Relaxed surfaces of Nb4AlC2 (Cmcm)

Miller indices refer to the conventional cell with roughly a = 3.3 Å, b = 10.7 Å, c = 11.3 Å. A slab's termination, or an adsorbate's site, needn't be the most stable one. Unless it was free, the lattice is the bulk crystal's, which may come from another functional.

A (023) slab (16 Al, 32 C and 64 Nb atoms), relaxed in r2SCAN+rVV10:
112
Lattice="6.5596 0 0 1.6399 19.4508 0 0 0 27.0316" pbc="T T F"
Nb 3.28 1.706 7.741
Nb 1.642 16.234 7.744
Nb 6.561 1.752 7.796
Nb 3.224 18.911 7.917
Nb 6.619 18.912 7.913
Nb 6.559 5.744 8.362
Nb 3.28 5.762 8.36
C 1.636 7.092 8.547
C 4.924 7.093 8.545
Al 1.665 3.595 8.703
Al 4.895 3.594 8.704
C 3.249 16.912 8.786
C 6.593 16.914 8.782
Al 1.638 13.61 8.857
Al 4.921 13.566 8.923
C 3.282 0.187 9.096
C 1.642 10.089 9.141
C 4.919 10.094 9.138
C 6.56 0.238 9.16
Nb 3.279 8.532 9.177
Nb 6.56 8.522 9.178
Nb 3.28 11.462 9.472
Nb 6.56 11.457 9.467
Nb 4.923 17.649 9.932
Nb 1.641 17.782 10.115
Nb 3.289 15.223 10.211
Nb 6.55 15.228 10.208
Nb 1.661 0.994 10.516
Nb 4.899 0.994 10.513
Nb 1.64 6.239 10.676
Nb 4.92 6.236 10.673
Nb 3.28 3.772 10.899
Nb 6.56 3.767 10.877
Nb 1.641 9.905 11.381
Nb 4.918 9.905 11.377
C 3.28 11.357 11.628
C 6.559 11.36 11.613
C 3.28 1.802 11.865
C 6.56 1.793 11.852
Al 3.281 7.863 11.917
Al 6.558 7.865 11.922
Nb 1.64 12.909 11.959
Nb 4.921 12.902 11.972
C 1.637 4.566 12.093
C 4.923 4.566 12.093
Al 3.33 17.927 12.143
Al 6.509 17.923 12.144
C 6.567 14.454 12.247
C 3.272 14.454 12.257
Nb 4.916 15.839 12.619
Nb 1.642 15.873 12.61
Nb 1.634 2.61 13.028
Nb 4.926 2.61 13.025
Nb 6.558 0.106 13.309
Nb 3.282 0.148 13.354
Nb 3.28 5.339 13.523
Nb 6.56 5.338 13.508
Nb 6.557 10.528 13.677
Nb 3.281 10.57 13.722
Nb 1.645 8.066 14.003
Nb 4.914 8.066 14.006
Nb 3.278 14.254 14.422
Nb 6.563 14.288 14.413
C 1.648 15.673 14.775
C 4.913 15.673 14.785
C 1.643 6.11 14.938
C 4.916 6.11 14.938
Al 1.589 12.199 14.889
Al 4.97 12.204 14.887
Al 3.282 2.811 15.11
Al 6.558 2.813 15.115
Nb 3.28 17.218 15.073
Nb 6.559 17.225 15.06
C 3.279 8.883 15.18
C 6.56 8.874 15.167
C 1.64 18.77 15.403
C 4.92 18.767 15.419
Nb 1.639 0.772 15.65
Nb 4.921 0.771 15.654
Nb 6.56 6.904 16.132
Nb 3.279 6.909 16.155
Nb 1.64 4.438 16.356
Nb 4.919 4.44 16.358
Nb 1.619 9.682 16.515
Nb 4.94 9.682 16.519
Nb 1.63 14.904 16.821
Nb 4.929 14.899 16.824
Nb 3.279 12.345 16.917
Nb 6.556 12.478 17.1
Nb 1.64 18.665 17.559
Nb 4.92 18.67 17.565
C 1.638 0.587 17.891
C 4.921 0.582 17.894
Nb 6.56 2.144 17.854
Nb 3.279 2.154 17.854
C 3.28 10.438 17.872
C 6.557 10.489 17.935
Al 6.558 16.561 18.108
C 1.671 13.215 18.245
C 4.887 13.213 18.25
Al 3.282 16.517 18.174
Al 1.614 7.081 18.328
Al 4.945 7.082 18.328
C 1.644 3.584 18.484
C 4.916 3.583 18.487
Nb 3.28 4.932 18.67
Nb 6.559 4.914 18.671
Nb 1.696 11.216 19.115
Nb 4.86 11.215 19.119
Nb 3.278 8.924 19.236
Nb 6.56 8.97 19.291
Nb 3.277 13.893 19.287

A (001) slab (2 Al, 4 C and 8 Nb atoms), relaxed in r2SCAN+rVV10 with the first 5 atoms held:
14
Lattice="3.2798 0 0 1.6399 5.2825 0 0 0 24.4479" pbc="T T F"
Nb 0 0 10.21
C 3.28 3.844 10.896
Nb 1.64 2.503 11.419
Al 3.28 1.128 13.029
Nb 3.28 4.383 13.029
Al 1.64 3.934 7.072
Nb 1.64 0.713 7.629
Nb 3.28 2.821 8.96
C 1.64 1.451 9.559
Nb 1.64 2.519 14.607
C 3.28 3.851 15.161
Nb 3.28 0.073 15.736
C 1.64 1.408 16.617
Nb 3.28 2.752 16.959

A (136) slab (14 Al, 28 C and 56 Nb atoms), relaxed in r2SCAN+rVV10:
98
Lattice="7.2186 0 0 -1.0253 18.2914 0 0 0 25.0103" pbc="T T F"
Nb 5.216 11.127 7.526
C 4.574 2.704 7.56
Al 0.835 8.178 7.65
C -0.073 11.819 7.817
Nb 5.393 8.283 7.881
Nb 0.705 5.348 8.008
Al 3.594 16.444 8.175
Nb 4.624 0.839 8.294
Nb 2.03 12.247 8.319
Nb 2.706 3.097 8.402
C 4.255 12.806 8.423
Nb 6.24 16.48 8.543
C 0.556 3.376 8.689
Nb 6.288 13.503 8.785
C 2.591 1.017 8.858
Nb 2.95 9.296 8.927
Nb 5.688 3.445 9.105
Nb 3.078 6.421 9.126
C 5.055 9.828 9.206
Al 5.736 6.152 9.283
Al 1.366 14.754 9.287
Nb -0.034 10.449 9.604
Nb 0.543 1.374 9.696
Nb 1.528 17.389 9.758
Nb 3.958 14.506 9.915
C 2.115 11.026 10.009
C 5.539 1.5 10.122
Nb 4.247 11.538 10.226
C -0.596 17.429 10.345
Nb 0.651 7.424 10.362
C 2.767 7.945 10.616
Al 3.639 4.351 10.703
Nb 0.978 4.483 10.651
Nb 3.489 1.671 10.868
Nb 4.957 8.539 11.048
Nb 4.486 17.666 11.069
Nb -0.68 15.424 11.238
Al 6.346 12.763 11.325
Nb 1.71 12.736 11.372
C -0.087 9.161 11.457
Nb 2.023 9.692 11.674
C 2.325 17.902 11.692
C 4.406 15.543 11.806
Nb 5.724 5.502 11.885
Nb 5.949 2.561 12.061
C 0.587 6.086 12.089
Al 1.33 2.416 12.221
Nb 0.224 18.02 12.263
Nb 2.748 6.651 12.505
Nb 2.235 15.797 12.505
Nb 4.247 13.574 12.747
Al 4.166 10.887 12.79
C 4.909 7.217 12.922
Nb -0.453 10.742 12.949
Nb -0.228 7.8 13.126
C 0.065 16.051 13.205
Nb 3.473 3.611 13.337
C 2.146 13.692 13.318
Nb 3.786 0.567 13.639
C 5.583 4.142 13.553
Al 6.368 0.54 13.685
Nb 5.15 16.17 13.772
Nb -0.016 13.928 13.942
Nb 0.538 4.764 13.962
Nb 2.007 11.632 14.142
Al 1.857 8.952 14.307
C 2.729 5.357 14.395
Nb 4.518 8.82 14.359
Nb 4.845 5.879 14.648
C 5.066 14.166 14.665
Nb 1.249 1.765 14.784
C -0.043 11.803 14.889
C 3.381 2.276 15.002
Nb 0.512 17.088 15.096
Nb 4.953 11.929 15.314
Nb 2.943 14.206 15.253
Nb 5.53 2.854 15.406
Al -0.24 7.151 15.728
Al 3.104 16.84 15.723
C 0.441 3.475 15.804
Nb 2.418 6.881 15.884
Nb -0.192 9.858 15.905
Nb 2.546 4.007 16.084
C 2.905 12.286 16.153
Nb 5.401 18.091 16.225
C 4.94 9.927 16.321
Nb 5.449 15.114 16.467
C 1.241 0.497 16.588
Nb 2.79 10.206 16.609
Nb 3.466 1.056 16.691
Nb 0.872 12.464 16.717
Al 0.876 15.151 16.835
Nb 4.791 7.955 17.002
Nb 0.103 5.02 17.129
C 5.569 1.484 17.194
Al 4.661 5.125 17.36
Nb 0.28 2.176 17.484
C 0.922 10.598 17.451

A (112) slab (8 Al, 16 C and 32 Nb atoms), relaxed in r2SCAN+rVV10:
56
Lattice="5.5312 0 0 1.9448 12.9012 0 0 0 25.6536" pbc="T T F"
Al 6.685 12.401 7.487
Nb 1.024 1.462 7.602
C 6.328 8.323 7.723
C 5.395 2.993 8.254
Nb 4.168 11.876 8.441
Nb 1.877 9.835 8.533
Nb 1.688 6.927 8.834
Nb 3.665 1.841 8.924
Nb 4.627 8.372 8.94
Nb 4.962 4.902 8.985
Al 2.39 4.389 9.3
C 1.744 0.763 9.463
C 2.676 8.393 9.996
C 5.466 6.767 10.105
Nb 0.742 2.523 10.186
Nb 7.416 12.615 10.15
Al 5.605 10.641 10.299
C 4.456 1.529 10.877
Nb 3.178 10.194 11.179
Nb 6.504 8.266 11.344
Nb 2.603 0.342 11.48
Nb 3.634 6.853 11.49
Nb 3.849 3.536 11.61
Nb 6.287 5.339 11.563
C 2.688 12.124 12.116
Al 1.549 3.006 12.647
Nb 5.263 1.031 12.792
C 4.477 5.259 12.825
C 1.723 6.854 12.828
Nb 6.469 11.081 12.862
Al 4.652 9.107 13.007
C 5.457 12.89 13.537
Nb 2.351 8.577 14.043
Nb 5.444 6.774 14.091
Nb 2.566 5.26 14.164
Nb 3.597 11.771 14.173
Nb 5.228 3.847 14.31
Nb 3.022 1.919 14.474
C 1.744 10.584 14.777
Al 0.595 1.472 15.355
C 6.265 5.346 15.549
Nb 5.459 9.59 15.468
Nb 6.26 12.399 15.504
C 3.524 3.72 15.658
C 4.456 11.35 16.191
Al 3.81 7.724 16.353
Nb 1.573 3.741 16.714
Nb 1.238 7.211 16.669
Nb 2.535 10.272 16.73
Nb 4.512 5.186 16.82
Nb 4.323 2.278 17.12
Nb 2.033 0.237 17.213
C 6.337 9.12 17.4
C 5.403 3.79 17.931
Nb 5.176 10.651 18.052
Al 6.992 12.613 18.166

A (011) slab (6 Al, 12 C and 24 Nb atoms), relaxed in r2SCAN+rVV10 with the first 18 atoms held:
42
Lattice="3.2798 0 0 0 15.4535 0 0 0 26.5475" pbc="T T F"
Nb 1.64 5.701 11.245
Al 0 0.279 11.35
Nb 1.64 13.617 11.447
Nb 0 8.161 11.516
C 1.64 3.59 11.764
C 0 6.236 12.582
Nb 1.64 1.665 12.83
Nb 0 11.663 12.899
Al 1.64 9.548 12.996
Nb 0 4.125 13.101
C 1.64 12.962 13.52
Nb 1.64 6.719 14.101
Nb 0 14.446 14.101
C 1.64 0.476 14.681
Nb 0 9.312 15.1
Al 1.64 3.89 15.205
Nb 0 1.775 15.302
Nb 1.64 11.773 15.371
Nb 0 1.96 7.476
Nb 1.64 4.264 7.8
C 0 15.324 7.995
C 1.64 2.477 8.771
Nb 0 13.44 8.96
Al 0 5.955 9.058
Nb 1.64 0.375 9.22
Nb 1.64 8.167 9.156
C 0 9.456 9.57
Nb 0 3.039 10.29
Nb 1.64 10.779 10.38
C 0 12.328 10.802
C 0 7.18 15.634
C 1.64 9.85 16.459
Nb 0 5.26 16.686
Nb 1.64 15.364 16.826
Nb 1.64 7.712 17
Al 0 13.134 17.036
C 0 1.169 17.458
Nb 1.64 2.726 17.742
Nb 0 10.287 17.692
C 0 4.04 18.607
Nb 1.64 5.344 19.044
Al 0 7.568 19.226

A (023) slab (8 Al, 16 C and 32 Nb atoms), relaxed in r2SCAN+rVV10 with the first 22 atoms held:
56
Lattice="3.2798 0 0 1.6399 19.4508 0 0 0 26.7876" pbc="T T F"
Nb 1.64 9.946 11.358
C 3.28 11.342 11.709
C 3.28 1.808 11.846
Al 3.28 7.892 11.873
Nb 1.64 12.912 11.984
C 1.64 4.564 12.123
Al 3.28 17.931 12.096
C 3.28 14.481 12.259
Nb 1.64 15.877 12.611
Nb 1.64 2.598 13.05
Nb 3.28 0.133 13.272
Nb 3.28 5.338 13.516
Nb 3.28 10.544 13.76
Nb 1.64 8.078 13.982
Nb 3.28 14.249 14.421
C 1.64 15.646 14.772
C 1.64 6.112 14.909
Al 1.64 12.196 14.935
Nb 3.28 17.215 15.047
Al 3.28 2.784 15.159
C 3.28 8.868 15.186
C 1.64 18.785 15.322
Nb 1.64 16.222 7.639
Nb 3.28 1.777 7.771
Nb 3.28 18.889 7.84
Nb 3.28 5.786 8.362
C 1.64 7.126 8.545
Al 1.64 3.629 8.725
Al 1.64 13.614 8.823
C 3.28 16.881 8.783
C 3.28 0.235 9.075
C 1.64 10.137 9.134
Nb 3.28 8.562 9.159
Nb 3.28 11.491 9.5
Nb 1.64 17.764 9.992
Nb 3.28 15.21 10.224
Nb 1.64 1.021 10.479
Nb 1.64 6.24 10.669
Nb 3.28 3.775 10.903
Nb 1.64 0.756 15.63
Nb 3.28 6.903 16.125
Nb 1.64 4.44 16.341
Nb 1.64 9.667 16.535
Nb 1.64 14.902 16.845
Nb 3.28 12.456 17.047
Nb 1.64 18.667 17.508
C 1.64 0.586 17.866
Nb 3.28 2.149 17.856
C 3.28 10.494 17.913
C 1.64 13.161 18.143
Al 3.28 16.568 18.088
Al 1.64 7.118 18.318
C 1.64 3.593 18.475
Nb 3.28 4.94 18.652
Nb 1.64 11.258 19.094
Nb 3.28 8.988 19.288

A (012) slab (10 Al, 20 C and 40 Nb atoms), relaxed in r2SCAN+rVV10 with the first 28 atoms held:
70
Lattice="3.2798 0 0 0 23.9513 0 0 0 27.6363" pbc="T T F"
C 0 19.7 11.613
C 1.64 16.931 11.691
Al 0 13.663 12.365
Nb 1.64 1.888 12.472
Nb 1.64 5.648 12.654
C 0 7.078 12.824
Nb 0 17.868 12.784
Nb 1.64 8.67 12.896
Nb 1.64 20.646 12.896
C 0 10.262 12.968
Nb 0 23.423 13.007
Nb 1.64 11.692 13.138
Nb 1.64 15.452 13.32
Al 0 3.677 13.427
C 1.64 0.409 14.101
C 0 21.592 14.178
Al 1.64 18.323 14.852
Nb 0 6.549 14.959
Nb 0 10.309 15.141
C 1.64 11.738 15.311
Nb 1.64 22.528 15.272
Nb 0 1.355 15.383
Nb 0 13.33 15.383
Nb 1.64 4.132 15.495
C 1.64 14.922 15.455
Nb 0 16.352 15.625
Nb 0 20.112 15.807
Al 1.64 8.337 15.914
Al 0 4.355 7.34
Nb 1.64 16.359 7.675
Nb 1.64 20.436 7.732
C 0 21.79 7.751
C 0 0.899 7.981
Nb 0 14.054 8.042
Nb 1.64 11.413 8.101
Nb 1.64 2.297 8.162
Nb 1.64 23.294 8.196
Al 0 18.335 8.358
Nb 1.64 6.033 8.537
C 0 12.162 9.214
C 1.64 14.992 9.169
Al 1.64 8.939 9.382
Nb 0 21.171 9.964
Nb 0 0.952 10.225
C 1.64 2.426 10.305
Nb 1.64 13.185 10.303
Nb 0 15.959 10.446
Nb 0 3.999 10.461
C 1.64 5.598 10.539
Nb 1.64 18.756 10.506
Nb 0 7.114 10.632
Nb 0 10.654 10.826
Al 1.64 22.936 10.98
C 0 5.062 16.577
C 1.64 2.349 16.666
Al 0 22.985 17.41
Nb 1.64 11.237 17.475
Nb 1.64 18.019 17.625
Nb 1.64 15.064 17.658
Nb 0 3.279 17.796
Nb 1.64 6.121 17.762
Nb 0 8.849 17.943
C 0 16.47 17.85
C 0 19.533 18.033
Nb 1.64 20.886 18.041
Nb 1.64 0.981 18.16
Al 0 13.05 18.491
C 1.64 9.689 18.982
C 0 6.893 19.152
Nb 1.64 7.9 20.015

A (152) slab (14 Al, 28 C and 56 Nb atoms), relaxed in r2SCAN+rVV10 with the first 37 atoms held:
98
Lattice="9.7538 0 0 -4.2395 11.8243 0 0 0 27.0998" pbc="T T F"
C 0.807 1.619 11.448
Nb 1.459 9.41 11.789
Al 2.354 5.151 11.903
C 3.564 8.839 11.86
Nb 2.965 2.176 11.96
Nb 5.722 8.089 11.96
Al -0.664 11.027 12.018
Nb 0.23 6.767 12.131
C -1.874 7.338 12.06
C 5.122 2.734 12.473
Nb 4.83 4.905 12.682
Nb 5.699 0.658 12.757
Nb 7.227 3.162 12.858
Nb 3.856 10.738 12.933
C 7.804 1.085 13.142
Nb -1.298 8.877 13.483
Al -0.403 4.617 13.597
C 0.807 8.306 13.554
Nb 0.207 1.643 13.655
Nb 2.965 7.555 13.655
Al -3.421 10.493 13.712
Nb 7.227 6.233 13.826
C 5.122 6.804 13.755
C 2.365 2.201 14.167
Nb 2.073 4.372 14.376
Nb 2.941 0.124 14.451
Nb 4.47 2.628 14.552
Nb 1.099 10.205 14.627
C 5.046 0.551 14.836
C -1.95 7.772 15.249
Nb 5.699 8.343 15.178
Nb 7.204 1.109 15.349
Al 6.593 4.083 15.291
Nb 0.207 7.021 15.349
C 2.365 6.27 15.449
Al 3.575 9.959 15.406
Nb 4.47 5.699 15.52
C 3.854 4.363 7.457
Nb 4.403 2.348 7.777
Nb 3.113 6.453 7.799
Nb 5.778 4.901 7.893
C 6.317 2.917 8.103
Al -1.776 6.468 8.232
Al 8.958 0.341 8.519
Nb -2.69 10.443 8.462
C 3.498 8.363 8.616
C -0.703 9.954 8.606
Nb 8.371 3.377 8.8
Nb 5.59 7.814 8.785
Nb 1.295 9.136 8.831
C 0.794 3.751 9.06
Nb 0.646 5.91 9.294
Nb 1.392 1.701 9.369
Nb 2.933 4.157 9.414
Nb -0.396 11.807 9.605
C 3.533 2.1 9.717
Al 2.189 11.684 9.874
Nb 4.173 9.903 10.044
C 6.282 9.342 10.139
Al 5.055 5.692 10.24
Nb 5.714 2.78 10.316
Nb -1.316 8.605 10.271
C 0.804 7.834 10.38
Nb 2.948 7.292 10.501
C 7.869 3.265 10.827
Nb 7.579 5.479 10.913
Nb 8.478 1.156 11.11
Nb 0.236 3.684 11.22
Nb -3.143 11.24 11.209
C -0.409 1.707 15.864
Nb -0.7 3.885 16.093
Nb -4.059 11.463 16.086
Nb 1.703 2.116 16.22
Nb -1.666 9.665 16.332
C 2.362 0.037 16.518
Nb 2.897 7.875 16.809
Nb 4.593 0.598 16.91
C 5.089 7.292 16.911
Nb 7.238 6.528 17.042
C -0.364 5.766 17.141
Nb 1.758 5.206 17.246
Al 3.741 3.415 17.423
Al 0.731 9.666 17.595
C 6.617 1.195 17.658
Nb 6.315 3.296 17.686
Nb 3.045 10.999 17.74
Nb 8.738 1.637 17.941
Nb 5.266 9.187 18.047
C 5.088 11.374 18.3
Nb 4.629 5.98 18.451
Nb 0.304 7.203 18.537
Nb -2.65 11.68 18.478
C 6.615 5.144 18.701
C 2.437 6.692 18.653
Al 1.198 2.95 18.796
Nb -1.127 4.685 18.833
Al -1.894 8.809 18.933
Nb 2.812 8.526 19.42

A (150) slab (12 Al, 24 C and 48 Nb atoms), relaxed in r2SCAN+rVV10:
84
Lattice="9.7538 0 0 0 11.278 0 0 0 25.701" pbc="T T F"
Nb 3.29 8.452 7.595
C 3.852 6.411 7.845
C 3.614 10.618 7.803
Nb 1.59 11.092 7.804
Al 7.961 8.586 8.069
Al 1.955 2.725 8.326
Nb 5.813 6.869 8.253
Nb 5.647 10.064 8.287
Nb 4.218 4.452 8.706
Nb 4.192 1.216 8.777
C 6.305 0.729 8.933
C 6.315 4.9 8.876
Nb 0.648 8.445 9.164
Nb 8.361 5.715 9.436
Nb 8.318 11.229 9.435
Nb 6.581 2.827 9.483
C 0.752 6.316 9.578
Al 9.169 2.81 9.721
C 0.804 10.596 9.671
Nb 2.899 6.788 9.782
Nb 3.001 10.105 9.972
Al 5.023 8.402 10.193
Nb 1.421 4.447 10.466
Nb 1.468 1.212 10.562
C 3.543 4.909 10.695
C 3.574 0.725 10.812
Nb 7.561 8.473 10.866
Nb 5.671 5.673 11.092
Nb 5.683 11.274 11.129
Nb 3.885 2.836 11.203
C 7.838 6.34 11.412
C 7.858 10.598 11.419
Nb 0.239 10.078 11.648
Nb 0.21 6.855 11.651
Al 2.339 8.412 11.892
Al 6.342 2.808 12.052
Nb 8.472 1.252 12.278
Nb 8.448 4.406 12.266
C 0.796 4.936 12.486
C 0.814 0.706 12.559
Nb 4.805 8.482 12.74
Nb 2.959 5.64 12.791
Nb 2.97 0.001 12.91
Nb 1.124 2.843 12.961
C 5.116 6.345 13.142
C 5.133 10.575 13.215
Nb 7.211 6.891 13.423
Nb 7.235 10.045 13.435
Al 9.341 8.447 13.649
Al 3.59 2.773 13.809
Nb 5.719 1.216 14.05
Nb 5.69 4.439 14.053
C 7.845 0.701 14.289
C 7.825 4.959 14.282
Nb 2.044 8.475 14.498
Nb 0.258 0.034 14.609
Nb 0.246 5.635 14.572
Nb 8.122 2.834 14.835
C 2.355 6.364 14.889
C 2.386 10.548 15.006
Nb 4.461 6.851 15.139
Nb 4.509 10.086 15.235
Al 0.906 2.763 15.508
Nb 2.929 4.466 15.729
Nb 3.03 1.149 15.919
C 5.126 4.957 16.03
Al 6.514 8.449 15.98
C 5.177 0.677 16.123
Nb 9.102 8.466 16.218
Nb 7.322 0.076 16.265
Nb 7.365 5.59 16.266
Nb 5.281 2.806 16.537
C 9.378 6.368 16.768
C 9.368 10.539 16.825
Nb 1.737 6.855 16.924
Nb 1.711 10.091 16.995
Nb 0.116 1.23 17.448
Nb 0.282 4.425 17.414
Al 3.974 8.364 17.375
Al 7.722 2.947 17.632
C 2.077 0.772 17.856
C 2.315 4.979 17.898
Nb 4.339 5.453 17.898
Nb 2.639 2.813 18.106

A (151) slab (12 Al, 24 C and 48 Nb atoms), relaxed in r2SCAN+rVV10 with the first 31 atoms held:
84
Lattice="9.7538 0 0 2.7572 11.417 0 0 0 24.9993" pbc="T T F"
C 2.082 4.39 10.475
Nb 2.374 2.212 10.591
Nb 4.239 5.018 10.899
Nb 6.105 7.823 11.208
C 6.397 5.645 11.323
Nb 6.974 0.453 11.411
Al 4.85 2.085 11.397
Nb 8.502 6.125 11.641
C 11.836 11.316 11.566
Nb 4.239 10.588 11.777
Nb 6.974 3.634 11.912
C 6.397 9.86 11.987
Nb 8.502 9.306 12.142
C 9.078 4.114 12.23
Al 10.625 7.674 12.156
Nb 9.37 1.936 12.345
Nb 1.482 4.741 12.654
Nb 3.348 7.547 12.963
C 3.64 5.369 13.078
Nb 4.216 0.176 13.166
Al 2.093 1.809 13.152
C 9.078 11.039 13.321
Nb 5.745 5.849 13.396
Nb 11.236 10.312 13.531
Nb 4.216 3.358 13.667
C 3.64 9.584 13.742
Al 7.868 7.398 13.911
Nb 5.745 9.03 13.897
C 6.321 3.837 13.985
Nb 6.613 1.659 14.1
Nb 8.479 4.465 14.409
Nb 9.856 5.669 7.673
C 2.098 6.197 7.741
Al 10.268 2.698 7.769
Nb 11.369 8.392 7.902
Nb 2.825 1.012 7.995
C 4.825 0.595 8.189
Nb 4.118 6.689 8.231
Nb 2.706 4.174 8.412
Al 6.411 8.236 8.376
C 11.78 10.418 8.439
Nb 9.587 11.209 8.537
C 4.816 4.712 8.622
Nb 4.119 9.862 8.668
Nb 5.125 2.584 8.91
Al 7.704 2.46 9.146
Nb 6.825 5.381 9.254
Nb 8.931 8.062 9.415
Nb 9.693 0.707 9.629
C 9.08 5.888 9.601
C 2.046 0.151 9.8
Nb 11.286 6.376 9.973
Nb 6.959 10.847 10.018
Nb 9.735 3.901 10.188
C 9.082 10.104 10.235
Al 3.617 7.994 10.426
Nb 11.229 9.582 10.451
Nb 10.325 7.311 14.757
Al 9.126 1.557 14.884
C 10.623 5.139 14.861
Nb 4.241 11.331 14.853
Nb 2.985 5.552 15.139
C 6.385 10.811 15.063
Nb 8.5 10.074 15.273
Nb 1.512 3.14 15.476
C 10.655 9.375 15.505
Nb 3.014 8.827 15.683
C 3.656 3.595 15.773
Nb 3.781 1.451 15.873
Nb 5.814 4.099 16.023
Al 5.008 7.05 16.105
Nb 7.606 6.926 16.401
Nb 11.342 11.086 16.618
C 7.849 4.796 16.714
Nb 5.884 9.725 16.768
Al 6.244 1.129 16.906
Nb 9.952 5.252 16.913
C 3.685 10.538 16.86
Nb 8.404 2.783 17.074
C 7.86 8.925 17.121
Nb 9.872 8.554 17.328
C 10.355 3.182 17.448
Al 2.33 6.898 17.439
Nb 1.269 1.116 17.452
